Relaxed crystal structures

SbHCl2 (Pnma), relaxed in r2SCAN+D4:
{"group": "Pnma", "cell": {"a": 5.963, "b": 8.468, "c": 7.889}, "sites": [["Sb", "4c", 0.0324, 0.25, 0.0182], ["H", "4c", 0.924, 0.25, 0.8158], ["Cl", "8d", 0.246, 0.5513, 0.8947]]}

SbCH2Cl3 (P21/m), relaxed in r2SCAN+D4:
{"group": "P2_1/m", "cell": {"a": 6.511, "b": 9.048, "c": 5.445, "beta": 117.1}, "sites": [["Sb", "2e", 0.9686, 0.25, 0.0196], ["C", "2e", 0.3244, 0.25, 1.0756], ["Cl", "2e", 0.3599, 0.25, 0.7701], ["H", "4f", 0.4088, 0.3484, 1.1928], ["Cl", "4f", 0.159, 0.5641, 0.3362]]}

SbCH3Cl2 (P21/m), relaxed in r2SCAN+D4:
{"group": "P2_1/m", "cell": {"a": 6.044, "b": 8.814, "c": 5.102, "beta": 111.89}, "sites": [["Sb", "2e", 0.9907, 0.25, 0.0179], ["C", "2e", 0.3066, 0.25, 0.9201], ["H", "2e", 0.2551, 0.25, 0.6919], ["H", "4f", 0.4092, 0.3513, 1.0118], ["Cl", "4f", 0.2074, 0.5581, 0.3336]]}

SbH2SCl3 (P21/m), relaxed in r2SCAN+D4:
{"group": "P2_1/m", "cell": {"a": 7.406, "b": 8.763, "c": 5.155, "beta": 91.22}, "sites": [["Sb", "2e", -0.0317, 0.25, 0.0165], ["Cl", "2e", 0.225, 0.25, 0.7372], ["S", "2e", 0.5813, 0.25, 0.2746], ["H", "4f", 0.5106, 0.3595, 0.121], ["Cl", "4f", 0.1739, 0.5506, 0.2395]]}

SbPH3Cl3 (P21/m), relaxed in r2SCAN+D4:
{"group": "P2_1/m", "cell": {"a": 7.975, "b": 8.901, "c": 4.812, "beta": 89.34}, "sites": [["Sb", "2e", 0.9628, 0.25, 0.0328], ["Cl", "2e", 0.2101, 0.25, 0.7324], ["P", "2e", 0.5922, 0.25, 0.2538], ["H", "2e", 0.552, 0.25, 0.5395], ["H", "4f", 0.4845, 0.3686, 0.177], ["Cl", "4f", 0.1596, 0.5537, 0.2459]]}

SbHCl2 (P21/m), relaxed in r2SCAN+D4:
{"group": "P2_1/m", "cell": {"a": 5.786, "b": 8.291, "c": 4.295, "beta": 85.7}, "sites": [["Sb", "2e", 0.9742, 0.25, 0.9519], ["H", "2e", 0.1736, 0.25, 0.229], ["Cl", "4f", 0.2544, 0.5443, 0.7498]]}

Sb2HCl5 (Pm), relaxed in r2SCAN+D4:
{"group": "Pm", "cell": {"a": 6.195, "b": 8.805, "c": 4.436, "beta": 72.81}, "sites": [["Sb", "1a", 0.988, 0, 0.957], ["H", "1a", 0.2001, 0, 0.1364], ["Cl", "2c", 0.7794, 0.1908, 0.319], ["Sb", "1b", 0.018, 0.5, 0.0324], ["Cl", "1b", 0.699, 0.5, 0.8436], ["Cl", "2c", 0.2257, 0.3093, 0.6649]]}

SbCl3·H2O (P21/m), relaxed in r2SCAN+D4:
{"group": "P2_1/m", "cell": {"a": 6.618, "b": 9.04, "c": 4.666, "beta": 89.77}, "sites": [["Sb", "2e", -0.0844, 0.25, 0.0361], ["Cl", "2e", 0.2148, 0.25, 0.7279], ["O", "2e", 0.5588, 0.25, 0.2142], ["H", "4f", 0.4838, 0.3343, 0.1436], ["Cl", "4f", 0.2221, 0.5523, 0.2474]]}

Sb4H3Cl9 (Pm), relaxed in r2SCAN+D4:
{"group": "Pm", "cell": {"a": 6.056, "b": 17.01, "c": 4.337, "beta": 83.29}, "sites": [["Sb", "1a", 0.0811, 0, 0.0517], ["H", "1a", 0.89, 0, 0.7887], ["Cl", "2c", 0.2927, 0.1027, 0.7513], ["Sb", "2c", 0.985, 0.2431, 0.9642], ["H", "2c", 0.1825, 0.2492, 0.2183], ["Cl", "2c", 0.79, 0.139, 0.2715], ["Cl", "2c", 0.7572, 0.3391, 0.2694], ["Sb", "1b", 0.02, 0.5, 0.045], ["Cl", "1b", 0.7087, 0.5, 0.7699], ["Cl", "2c", 0.2189, 0.3998, 0.7229]]}

Sb4H3Cl9 (Pm), relaxed in r2SCAN+D4:
{"group": "Pm", "cell": {"a": 6.194, "b": 8.663, "c": 7.832, "beta": 89.46}, "sites": [["Sb", "1a", 0.025, 0, 0.014], ["Cl", "1a", 0.9408, 0, 0.7206], ["Cl", "2c", 0.7586, 0.1958, 0.0843], ["Sb", "1b", 0.9893, 0.5, 0.9606], ["H", "1b", 0.0537, 0.5, 0.174], ["Cl", "2c", 0.262, 0.3057, 0.9002], ["Sb", "1a", 0.5061, 0, 0.4567], ["H", "1a", 0.4055, 0, 0.6611], ["Cl", "2c", 0.2347, 0.1923, 0.3682], ["Sb", "1b", 0.4348, 0.5, 0.4831], ["H", "1b", 0.5269, 0.5, 0.275], ["Cl", "2c", 0.7027, 0.3082, 0.5635]]}

Sb4H3Cl9 (Pm), relaxed in r2SCAN+D4:
{"group": "Pm", "cell": {"a": 8.143, "b": 9.043, "c": 6.177, "beta": 89.52}, "sites": [["Sb", "1a", 0.0155, 0, 0.0207], ["Cl", "1a", 0.9463, 0, 0.65], ["Cl", "2c", 0.8165, 0.187, 0.1222], ["Sb", "1b", 0.9948, 0.5, 0.993], ["Cl", "1b", 0.0891, 0.5, 0.3514], ["Cl", "2c", 0.1782, 0.3112, 0.8685], ["Sb", "1a", 0.5352, 0, 0.4722], ["Cl", "1a", 0.4457, 0, 0.8397], ["Cl", "2c", 0.3591, 0.1918, 0.3588], ["Sb", "1b", 0.5859, 0.5, 0.58], ["H", "1b", 0.6225, 0.5, 0.3063], ["H", "2c", 0.7331, 0.3648, 0.614]]}
